Relaxed surfaces of TeCa2As2MgCd (R3m)

Miller indices refer to the conventional cell with roughly a = 4.4 Å, c = 32.5 Å. A slab's termination, or an adsorbate's site, needn't be the most stable one. Unless it was free, the lattice is the bulk crystal's, which may come from another functional.

A (01-15) slab (8 As, 8 Ca, 4 Cd, 4 Mg and 4 Te atoms), relaxed in r2SCAN+rVV10 with the first 12 atoms held:
28
Lattice="4.3903 0 0 2.1951 12.5301 0 0 0 26.901" pbc="T T F"
As 4.39 0.53 11.437
Ca 4.39 10.926 11.655
Te 2.195 8.682 11.808
Ca 4.39 6.428 11.956
As 2.195 4.318 12.189
Cd 4.39 2.908 12.831
Mg 4.39 0.009 14.07
As 4.39 11.137 14.717
Ca 2.195 9.003 14.935
Te 4.39 6.759 15.089
Ca 2.195 4.505 15.236
As 4.39 2.395 15.469
Mg 4.39 3.805 7.863
As 2.195 2.424 8.153
Te 4.39 10.597 8.398
Ca 4.39 0.28 8.478
Ca 2.195 8.355 8.745
As 4.39 6.26 8.752
Cd 2.195 4.955 9.598
Mg 2.195 1.959 10.781
Cd 2.195 0.956 16.169
Mg 4.39 10.518 17.298
As 2.195 9.192 18
Ca 4.39 7.082 18.162
Ca 4.39 2.642 18.424
Te 2.195 4.86 18.497
As 2.195 0.546 18.84
Cd 2.195 11.633 18.996

A (11-20) slab (10 As, 10 Ca, 5 Cd, 5 Mg and 5 Te atoms), relaxed in r2SCAN+rVV10:
35
Lattice="7.6042 0 0 2.5347 10.8096 0 0 0 23.8006" pbc="T T F"
Te 7.6 0.021 7.325
As 7.481 7.122 7.346
As 2.619 3.636 7.5
Ca 5.075 1.878 7.713
Mg 7.768 4.521 7.69
Cd 2.369 6.276 7.731
Ca 5.023 8.918 7.687
Ca 1.24 1.836 9.612
Ca 8.894 8.953 9.553
As 6.335 3.578 9.717
Mg 3.792 4.455 9.712
Cd 6.407 6.397 9.665
As 3.833 7.252 9.728
Te 6.333 10.795 9.696
Ca 5.095 1.862 11.9
As 2.545 3.579 11.9
Mg 7.637 4.484 11.9
Cd 2.504 6.344 11.9
As 7.605 7.253 11.9
Ca 5.053 8.934 11.9
Te 10.128 10.792 11.9
As 6.335 3.578 14.083
Mg 3.792 4.455 14.088
Cd 6.407 6.397 14.136
As 3.833 7.252 14.073
Te 6.333 10.795 14.105
Ca 1.24 1.836 14.188
Ca 8.894 8.953 14.248
Ca 5.075 1.878 16.088
Mg 7.768 4.521 16.111
Cd 2.369 6.276 16.069
Ca 5.023 8.918 16.113
As 2.619 3.636 16.301
Te 7.6 0.021 16.476
As 7.481 7.122 16.454

A (0001) slab (2 As, 2 Ca, 1 Cd, 1 Mg and 1 Te atoms), relaxed in r2SCAN+rVV10 with the first atom held:
7
Lattice="4.3903 0 0 -2.1951 3.8021 0 0 0 23.9561" pbc="T T F"
Te 0 0 11.974
Cd 0 0 7.707
As 2.195 1.267 8.343
Ca 0 2.535 10.115
Ca 2.195 1.267 13.834
As 0 2.535 15.666
Mg 0 0 16.262

A (01-18) slab (8 As, 8 Ca, 4 Cd, 4 Mg and 4 Te atoms), relaxed in r2SCAN+rVV10 with the first 14 atoms held:
28
Lattice="4.3903 0 0 0 14.8205 0 0 0 24.5412" pbc="T T F"
As 2.195 2.675 10.283
Ca 0 4.784 10.524
Cd 0 1.158 10.597
Te 2.195 7.015 10.878
Ca 0 9.237 11.225
Mg 0 12.878 11.164
As 2.195 11.367 11.485
As 0 0.074 13.056
Ca 2.195 2.183 13.297
Cd 2.195 13.377 13.371
Te 0 4.414 13.651
Mg 2.195 10.276 13.938
Ca 2.195 6.636 13.998
As 0 8.766 14.258
As 0 5.361 7.502
Ca 2.195 7.374 7.808
Cd 2.195 4.078 7.945
Te 0 9.666 7.99
Ca 2.195 11.749 8.534
Mg 2.195 0.524 8.672
As 0 13.941 8.676
Cd 0 10.949 15.828
As 2.195 12.364 15.907
Ca 0 14.544 16.01
Te 2.195 1.806 16.534
Mg 0 7.426 16.621
Ca 0 4.115 16.733
As 2.195 6.169 16.953
